Relaxed point defects in PbCa2O4 (Pbam)

Each is one defect in a periodic cell, named by the atoms that it adds and removes. Nearby atoms may have rearranged, and its site needn't be the most stable one. Unless it was free, the lattice is the bulk crystal's, which may come from another functional.

Pb in place of one O atom (Ca24O47Pb13, charge +2), loosely relaxed in r2SCAN:
84
Lattice="5.8331 -9.7778 0 5.8331 9.7778 0 5.8331 0 10.1624" pbc="T T T"
O 9.626 -2.894 0.007
O 6.623 -1.985 0.022
Pb 5.822 -0.002 0.041
O 5.098 2.015 0.006
O 2.108 2.87 0.045
O 8.046 2.896 0.021
Pb 2.947 4.888 0
O 6.445 8.062 0.024
O 5.246 -7.991 0.076
Pb 1.288 0.641 0.316
O 4.342 -5.303 1.696
O 7.412 -4.381 1.695
Ca 5.403 -3.106 1.697
Ca 2.523 -1.943 1.724
O 4.339 -0.389 1.706
O 7.212 0.469 1.702
Ca 6.392 3.13 1.694
O 4.341 4.396 1.684
O 7.393 5.398 1.693
Ca 6.238 -6.476 1.779
Ca 8.215 -1.891 1.815
Ca 9.223 1.754 1.765
Ca 3.617 2.025 1.761
Ca 5.439 6.597 1.776
O 10.021 -0.467 2.258
O 7.969 -6.886 3.356
Pb 8.787 -4.913 3.442
O 9.608 -2.976 3.433
O 3.75 -2.929 3.405
O 6.621 -1.99 3.411
Pb 5.843 0.012 3.375
O 5.122 2.035 3.414
O 10.955 1.992 3.398
O 8.007 2.925 3.389
Pb 8.79 4.887 3.418
O 6.704 7.889 3.368
Pb 11.543 -0.039 3.63
O 4.459 -0.426 4.972
Ca 9.229 -8.013 5.095
O 10.174 -5.369 5.111
O 7.37 -4.453 5.093
Ca 5.438 -3.132 5.072
Ca 11.268 -3.15 5.133
Ca 8.338 -1.77 5.095
O 7.263 0.462 5.064
O 13.068 0.473 5.116
Ca 9.195 1.783 5.11
Ca 6.299 3.131 5.077
Ca 12.141 3.105 5.116
O 10.193 4.403 5.07
O 7.366 5.351 5.068
Ca 8.386 8.051 5.111
O 10.244 -0.449 5.281
Pb 5.852 0.017 6.709
Pb 8.781 4.869 6.748
Pb 8.777 -4.896 6.789
O 9.567 -2.937 6.8
O 6.661 -1.96 6.784
O 12.454 -1.98 6.76
O 5.099 2.014 6.764
O 10.92 2.001 6.78
O 7.976 2.939 6.779
O 13.818 2.917 6.786
O 9.592 6.789 6.765
Pb 11.699 0.017 6.879
O 15.787 -0.445 7.858
Ca 12.113 -6.648 8.429
Ca 14.029 -1.915 8.372
Ca 8.319 -1.742 8.442
O 7.378 0.532 8.374
Ca 15.04 1.784 8.403
Ca 9.316 1.869 8.415
Ca 11.294 6.562 8.396
O 10.188 -5.37 8.496
O 13.224 -4.41 8.505
Ca 11.208 -3.127 8.497
O 10.27 -0.443 8.524
O 13.059 0.481 8.528
Ca 12.167 3.102 8.497
O 10.16 4.391 8.503
O 13.205 5.335 8.497
Pb 16.115 -0.617 10.112
Pb 8.79 -4.905 10.159
O 9.529 -2.914 10.155

Pb in place of one O atom (Ca24O47Pb13, charge +4), loosely relaxed in r2SCAN:
84
Lattice="5.8331 -9.7778 0 5.8331 9.7778 0 5.8331 0 10.1624" pbc="T T T"
O 5.017 -7.894 0.046
Pb 5.871 0.038 0.05
O 5.061 2.012 0.035
O 2.163 2.827 0.047
O 7.964 2.905 0.005
O 6.716 7.98 0.056
Pb 2.557 0.282 0.153
Ca 6.243 -6.578 1.682
O 4.34 -5.356 1.699
O 7.387 -4.405 1.656
Ca 5.44 -3.118 1.696
Ca 8.286 -1.789 1.697
O 4.376 -0.47 1.713
O 10.277 -0.508 1.735
O 7.254 0.453 1.705
Ca 9.173 1.763 1.71
Ca 6.393 3.18 1.709
O 4.342 4.477 1.698
O 7.397 5.389 1.702
Ca 5.384 6.659 1.708
Ca 2.511 -2.192 1.794
Ca 3.643 2.3 1.864
O 10.906 1.914 3.336
O 6.665 7.885 3.347
O 7.918 -6.827 3.369
Pb 8.709 -4.81 3.424
O 3.774 -2.986 3.448
O 9.578 -2.877 3.386
O 6.641 -1.986 3.378
Pb 5.84 -0.014 3.38
O 5.129 1.988 3.448
O 7.977 2.905 3.395
Pb 8.811 4.832 3.427
Pb 11.547 -0.056 3.521
O 10.134 -5.348 5.045
O 4.417 -0.461 5.041
O 7.35 5.39 5.049
Ca 9.172 -8.028 5.073
O 7.359 -4.403 5.102
Ca 5.411 -3.137 5.085
Ca 11.234 -3.143 5.092
Ca 8.296 -1.789 5.081
O 7.251 0.427 5.061
O 13.033 0.447 5.077
Ca 9.146 1.769 5.081
Ca 12.108 3.122 5.076
Ca 6.247 3.153 5.088
O 10.156 4.377 5.117
Ca 8.338 8.014 5.101
O 10.226 -0.467 5.154
Pb 5.818 0.003 6.675
O 10.909 1.965 6.73
O 7.922 2.951 6.744
Pb 8.706 4.924 6.731
O 10.848 -7.826 6.76
Pb 8.787 -4.935 6.76
O 9.599 -2.969 6.769
O 6.594 -1.96 6.788
O 12.402 -1.947 6.809
Pb 11.673 0.022 6.804
O 13.768 2.909 6.758
O 9.54 6.849 6.782
O 15.906 -0.458 8.305
Ca 9.349 2.14 8.313
Ca 8.28 -2.035 8.36
Ca 14.978 1.804 8.415
Ca 11.21 6.568 8.406
Ca 12.1 -6.763 8.467
O 10.17 -5.436 8.462
O 13.205 -4.466 8.503
Ca 11.257 -3.226 8.487
Ca 14.076 -1.825 8.459
O 7.049 0.516 8.51
O 12.99 0.49 8.481
Ca 12.169 3.141 8.483
O 10.143 4.394 8.465
O 13.218 5.377 8.474
O 9.915 -0.255 8.737
Pb 17.057 -0.166 9.996
O 9.575 -2.968 10.139
O 15.454 -2.868 10.136
O 12.437 -1.95 10.148
Pb 8.809 -4.944 10.151
Pb 14.597 -4.847 10.153

Pb in place of one O atom (Ca24O47Pb13, charge +6), loosely relaxed in r2SCAN:
84
Lattice="5.8331 -9.7778 0 5.8331 9.7778 0 5.8331 0 10.1624" pbc="T T T"
O 4.975 -7.881 0.049
Pb 2.985 -4.956 0
O 3.771 -2.983 0.003
O 6.545 -1.905 0.018
O 5.102 2.022 0.009
O 7.965 2.896 0.004
Pb 3.012 4.989 0.007
O 2.148 2.483 0.107
O 1.054 -1.51 0.158
O 7.41 -4.473 1.599
O 3.672 -0.131 1.61
Ca 6.252 -6.639 1.685
O 4.341 -5.404 1.715
Ca 5.459 -3.238 1.69
Ca 8.282 -1.789 1.7
O 7.178 0.455 1.698
Ca 9.159 1.791 1.731
Ca 6.394 3.208 1.701
O 4.345 4.462 1.658
O 7.393 5.394 1.696
Ca 5.393 6.656 1.743
Ca 2.516 -2.18 1.824
O 10.233 -0.505 1.775
Ca 3.624 2.236 1.864
O 6.604 -1.957 3.339
O 10.921 1.906 3.342
O 7.927 -6.823 3.377
Pb 8.715 -4.837 3.439
O 3.811 -2.994 3.432
O 9.554 -2.905 3.368
O 5.151 1.964 3.445
O 7.971 2.903 3.41
Pb 8.812 4.831 3.428
O 6.646 7.873 3.361
Pb 11.566 -0.054 3.535
Pb 5.944 0.035 3.47
O 10.152 -5.368 5.031
O 4.456 -0.485 5.014
O 7.351 5.408 5.049
Ca 9.179 -8.037 5.066
O 7.364 -4.378 5.096
Ca 5.408 -3.135 5.083
Ca 11.235 -3.134 5.09
Ca 8.326 -1.814 5.097
O 7.307 0.408 5.107
O 13.081 0.427 5.071
Ca 9.176 1.771 5.09
Ca 12.118 3.145 5.071
Ca 6.266 3.168 5.098
O 10.152 4.38 5.132
Ca 8.348 8.003 5.086
O 10.247 -0.486 5.157
Pb 8.808 -4.947 6.749
Pb 5.817 -0.023 6.681
O 10.946 1.959 6.729
O 13.783 2.914 6.747
Pb 8.686 4.931 6.719
O 9.62 -2.991 6.766
O 6.604 -1.959 6.807
O 12.413 -1.961 6.823
Pb 11.722 0.021 6.759
O 5.041 1.92 6.763
O 7.926 2.969 6.76
O 9.521 6.844 6.793
O 15.917 -0.486 8.276
Ca 9.393 2.197 8.295
Ca 8.305 -2.135 8.36
Ca 14.985 1.823 8.408
Ca 11.188 6.565 8.371
Ca 12.102 -6.783 8.488
O 10.171 -5.449 8.458
Ca 11.267 -3.253 8.491
Ca 14.073 -1.808 8.462
O 13.025 0.473 8.463
O 7.017 0.578 8.507
Ca 12.205 3.182 8.473
O 10.15 4.406 8.506
O 13.217 5.403 8.487
O 13.224 -4.525 8.595
O 9.894 -0.263 8.693
Pb 16.936 -0.158 10.038
O 15.509 -2.787 10.14
Pb 11.703 0.082 10.138
Pb 8.348 0.279 10.103

Pb in place of one O atom (Ca24O47Pb13, charge -2), loosely relaxed in r2SCAN:
84
Lattice="5.8331 -9.7778 0 5.8331 9.7778 0 5.8331 0 10.1624" pbc="T T T"
O 6.618 -1.986 0.004
Pb 10.681 -0.712 0.011
Pb 5.779 0.004 0.001
O 2.129 2.782 0.003
O 6.658 7.595 0.018
O 5.259 -7.744 0.08
Pb 1.351 0.749 0.281
O 4.318 -5.262 1.663
Ca 5.389 -3.091 1.707
Ca 2.462 -1.99 1.705
O 4.322 -0.391 1.697
O 7.113 0.552 1.668
Ca 9.27 1.797 1.745
Ca 6.412 3.065 1.704
O 7.426 5.279 1.685
Ca 6.203 -6.451 1.813
Ca 8.22 -1.877 1.776
Ca 3.618 2.089 1.77
Ca 5.472 6.469 1.804
O 7.255 -4.382 1.945
O 4.464 4.336 1.928
O 9.805 -0.379 2.092
Pb 11.762 0.065 3.334
O 7.969 -6.925 3.396
Pb 8.766 -4.91 3.45
O 9.564 -2.954 3.42
O 3.77 -2.932 3.385
O 6.628 -1.951 3.414
Pb 5.827 0.007 3.38
O 10.82 2.216 3.431
O 7.97 2.906 3.401
Pb 8.806 4.863 3.413
O 6.708 7.6 3.379
O 5.096 1.989 3.465
O 4.472 -0.485 5.016
Ca 9.231 1.723 5.034
Ca 9.208 -8.047 5.134
O 10.186 -5.341 5.131
O 7.361 -4.447 5.135
Ca 5.43 -3.093 5.076
Ca 11.283 -3.104 5.067
Ca 8.387 -1.721 5.069
O 10.35 -0.449 5.098
O 7.261 0.438 5.064
Ca 6.307 3.135 5.083
Ca 12.102 3.133 5.098
O 10.209 4.504 5.073
O 7.381 5.315 5.056
Ca 8.331 8.005 5.065
O 13.207 0.411 5.262
Pb 5.842 0.006 6.739
O 10.92 1.976 6.736
O 8.001 2.906 6.729
Pb 8.78 4.885 6.74
O 8.002 -6.869 6.782
Pb 8.788 -4.89 6.774
O 9.553 -2.902 6.782
O 6.652 -1.978 6.788
O 12.45 -2.005 6.765
Pb 11.717 -0.001 6.764
O 5.102 2.016 6.763
O 9.575 6.852 6.762
O 15.771 -0.36 7.991
O 13.091 -4.438 8.28
O 7.402 0.48 8.265
O 10.278 4.38 8.29
Ca 12.124 -6.596 8.419
Ca 11.221 -3.118 8.443
Ca 14.064 -1.811 8.361
Ca 9.319 1.885 8.354
Ca 11.303 6.493 8.394
O 10.17 -5.363 8.47
Ca 8.304 -1.781 8.472
O 10.266 -0.44 8.472
O 13.032 0.496 8.533
Ca 15.078 1.808 8.453
Ca 12.18 3.061 8.452
O 13.228 5.285 8.455
Pb 8.781 -4.898 10.142
Pb 14.582 -4.822 10.139
O 9.583 -2.925 10.139
O 15.466 -2.608 10.126
O 10.9 2.039 10.142
O 13.863 2.892 10.158

Pb in place of one O atom (Ca24O47Pb13, charge +3, atomic moments summing to 0.8 μB), loosely relaxed in r2SCAN:
84
Lattice="5.8331 -9.7778 0 5.8331 9.7778 0 5.8331 0 10.1624" pbc="T T T"
O 9.631 -2.832 0.007
O 6.61 -1.981 0.026
Pb 5.816 0.004 0.04
O 5.092 2.018 0.004
O 2.08 2.875 0.044
O 8.042 2.896 0.02
Pb 2.94 4.905 0
O 6.494 8.035 0.033
O 5.234 -8.093 0.078
Pb 1.374 0.665 0.313
O 4.338 -5.322 1.694
O 7.414 -4.373 1.684
Ca 5.397 -3.115 1.697
Ca 2.531 -1.946 1.722
O 4.331 -0.375 1.72
O 7.211 0.467 1.703
Ca 6.392 3.13 1.693
O 4.33 4.407 1.67
O 7.392 5.391 1.695
Ca 6.24 -6.476 1.78
Ca 8.195 -1.889 1.802
Ca 9.2 1.767 1.756
Ca 3.626 2.049 1.772
Ca 5.437 6.572 1.78
O 10.043 -0.483 2.112
O 6.684 7.9 3.346
O 7.958 -6.872 3.353
Pb 8.774 -4.897 3.448
O 9.599 -2.961 3.424
O 3.744 -2.931 3.405
O 6.608 -1.987 3.415
Pb 5.83 0.007 3.384
O 5.12 2.028 3.427
O 10.944 1.959 3.377
O 8.003 2.924 3.394
Pb 8.787 4.884 3.416
Pb 11.563 -0.034 3.607
O 4.457 -0.431 5.037
Ca 9.221 -8.008 5.093
O 10.167 -5.369 5.106
O 7.364 -4.44 5.096
Ca 5.425 -3.127 5.075
Ca 11.254 -3.144 5.133
Ca 8.327 -1.778 5.097
O 7.269 0.459 5.056
O 13.071 0.471 5.113
Ca 9.189 1.787 5.111
Ca 6.294 3.137 5.076
Ca 12.137 3.108 5.117
O 10.184 4.399 5.075
O 7.361 5.366 5.064
Ca 8.37 8.038 5.104
O 10.244 -0.454 5.22
Pb 5.885 0.026 6.711
Pb 8.768 4.884 6.744
Pb 8.774 -4.898 6.79
O 9.563 -2.938 6.8
O 12.449 -1.978 6.757
O 6.648 -1.947 6.799
O 5.089 1.983 6.781
O 10.919 1.993 6.77
O 13.815 2.917 6.784
O 7.965 2.952 6.781
O 9.582 6.805 6.773
Pb 11.698 0.014 6.87
O 15.827 -0.459 8.016
Ca 12.113 -6.645 8.426
Ca 14.013 -1.907 8.394
Ca 8.332 -1.753 8.441
O 7.393 0.532 8.373
Ca 15.027 1.797 8.415
Ca 9.326 1.887 8.404
Ca 11.291 6.544 8.389
O 10.185 -5.387 8.499
O 13.226 -4.398 8.517
Ca 11.206 -3.131 8.498
O 10.27 -0.436 8.514
O 13.066 0.472 8.526
Ca 12.165 3.103 8.497
O 10.148 4.4 8.516
O 13.205 5.333 8.494
Pb 16.264 -0.644 10.126
Pb 8.785 -4.903 10.159
O 9.534 -2.918 10.155

Pb in place of one O atom (Ca24O47Pb13, charge +5, atomic moments summing to 0.9 μB), loosely relaxed in r2SCAN:
84
Lattice="5.8331 -9.7778 0 5.8331 9.7778 0 5.8331 0 10.1624" pbc="T T T"
O 6.574 -1.924 0
Pb 5.877 0.063 0.011
O 5.082 2.017 0.015
O 7.963 2.898 0.002
Pb 2.965 4.929 0.003
O 4.998 -7.88 0.053
Pb 2.566 0.254 0.067
O 2.17 2.742 0.065
O 6.814 8.108 0.112
O 7.397 -4.425 1.634
Ca 6.249 -6.604 1.684
O 4.34 -5.375 1.706
Ca 5.443 -3.179 1.686
Ca 8.282 -1.798 1.694
O 10.257 -0.509 1.745
O 4.14 -0.325 1.666
O 7.207 0.452 1.706
Ca 9.162 1.776 1.722
Ca 6.392 3.203 1.704
O 4.346 4.466 1.687
O 7.392 5.39 1.701
Ca 5.385 6.653 1.72
Ca 2.516 -2.202 1.816
Ca 3.636 2.264 1.856
O 6.599 -1.958 3.347
O 10.909 1.908 3.336
O 7.923 -6.831 3.368
Pb 8.716 -4.826 3.429
O 3.792 -2.994 3.447
O 9.562 -2.888 3.377
Pb 5.858 0.014 3.416
O 5.138 1.983 3.449
O 7.973 2.904 3.401
Pb 8.81 4.83 3.429
O 6.653 7.882 3.351
Pb 11.551 -0.054 3.532
O 10.141 -5.36 5.039
O 4.432 -0.466 5.04
Ca 9.173 -8.024 5.07
O 7.357 -4.391 5.089
Ca 5.406 -3.136 5.087
Ca 11.231 -3.137 5.088
Ca 8.301 -1.8 5.08
O 10.228 -0.476 5.146
O 7.264 0.419 5.073
O 13.058 0.438 5.069
Ca 9.155 1.769 5.086
Ca 12.111 3.125 5.071
Ca 6.258 3.161 5.093
O 10.153 4.377 5.124
O 7.351 5.399 5.054
Ca 8.339 8.007 5.096
Pb 8.792 -4.94 6.748
Pb 5.825 -0.002 6.68
O 10.923 1.955 6.732
O 7.92 2.96 6.75
Pb 8.696 4.926 6.732
O 10.863 -7.842 6.768
O 9.605 -2.979 6.762
O 6.594 -1.953 6.8
O 12.407 -1.953 6.816
Pb 11.693 0.018 6.766
O 13.773 2.912 6.754
O 9.531 6.847 6.787
O 15.928 -0.475 8.31
Ca 9.355 2.153 8.307
Ca 8.288 -2.085 8.357
Ca 14.983 1.814 8.416
Ca 11.192 6.564 8.396
Ca 12.104 -6.764 8.483
O 10.165 -5.44 8.459
O 13.211 -4.487 8.549
Ca 11.259 -3.233 8.487
Ca 14.08 -1.824 8.464
O 13.008 0.479 8.46
O 7.058 0.559 8.526
Ca 12.177 3.162 8.476
O 10.143 4.396 8.479
O 13.216 5.392 8.476
O 9.903 -0.272 8.719
Pb 17.024 -0.148 10.027
O 9.585 -2.978 10.148
O 15.474 -2.846 10.14
Pb 8.808 -4.952 10.158

Pb in place of one Ca atom (Ca23O48Pb13, charge +2), loosely relaxed in r2SCAN:
84
Lattice="5.8331 -9.7778 0 5.8331 9.7778 0 5.8331 0 10.1624" pbc="T T T"
O 3.742 -2.953 0.005
O 9.554 -2.91 0.026
O 6.666 -1.964 0.007
O 4.998 1.963 0.001
O 7.956 2.921 0.005
O 6.656 7.792 0.012
O 5.107 -7.735 0.096
O 2.013 2.924 0.098
Pb 6.264 -6.66 1.693
O 4.429 -5.402 1.692
O 7.242 -4.579 1.693
Ca 5.409 -3.078 1.693
Ca 2.502 -1.806 1.692
Ca 8.348 -1.688 1.693
O 4.433 -0.489 1.692
O 10.279 -0.403 1.693
O 1.381 0.504 1.692
O 7.214 0.493 1.692
Ca 3.378 1.726 1.693
Ca 9.14 1.773 1.693
Ca 6.252 3.102 1.693
O 4.273 4.415 1.693
O 7.395 5.327 1.693
Ca 5.424 6.637 1.692
O 7.847 -6.853 3.287
O 10.94 2.042 3.289
Pb 8.755 -4.869 3.396
O 3.742 -2.954 3.381
O 9.554 -2.909 3.359
O 6.666 -1.964 3.379
Pb 5.829 -0.004 3.392
Pb 11.684 -0.023 3.386
O 4.998 1.963 3.385
O 7.955 2.921 3.381
Pb 8.747 4.884 3.415
O 6.656 7.791 3.373
O 10.119 -5.39 5.048
O 10.26 -0.4 5.03
Ca 9.173 -8.019 5.087
O 7.346 -4.449 5.052
Ca 5.417 -3.109 5.083
Ca 11.246 -3.128 5.076
Ca 8.33 -1.747 5.078
O 4.431 -0.469 5.088
O 7.227 0.485 5.083
O 13.055 0.478 5.056
Ca 9.166 1.795 5.088
Ca 6.251 3.099 5.073
Ca 12.084 3.132 5.119
O 10.144 4.409 5.092
O 7.342 5.341 5.091
Ca 8.331 7.994 5.082
O 10.843 -7.815 6.775
Pb 8.745 -4.891 6.767
O 9.565 -2.932 6.755
O 6.646 -1.957 6.785
O 12.479 -1.956 6.763
Pb 5.835 0.005 6.779
Pb 11.667 0.005 6.771
O 10.843 1.964 6.773
O 7.936 2.92 6.782
O 13.769 2.92 6.767
Pb 8.745 4.887 6.782
O 9.566 6.846 6.792
Ca 12.084 -6.646 8.429
O 10.146 -5.367 8.457
O 13.18 -4.448 8.497
Ca 11.251 -3.109 8.464
Ca 8.33 -1.785 8.465
Ca 14.164 -1.747 8.469
O 10.263 -0.469 8.46
O 16.093 -0.4 8.518
O 7.222 0.478 8.494
O 13.061 0.485 8.465
Ca 9.174 1.759 8.462
Ca 14.999 1.794 8.461
Ca 12.085 3.099 8.476
O 10.121 4.39 8.501
O 13.175 5.341 8.456
Ca 11.247 6.65 8.472
Pb 8.748 -4.894 10.132
Pb 5.85 -0.022 10.161
Pb 11.662 -0.004 10.155
Pb 8.755 4.907 10.152
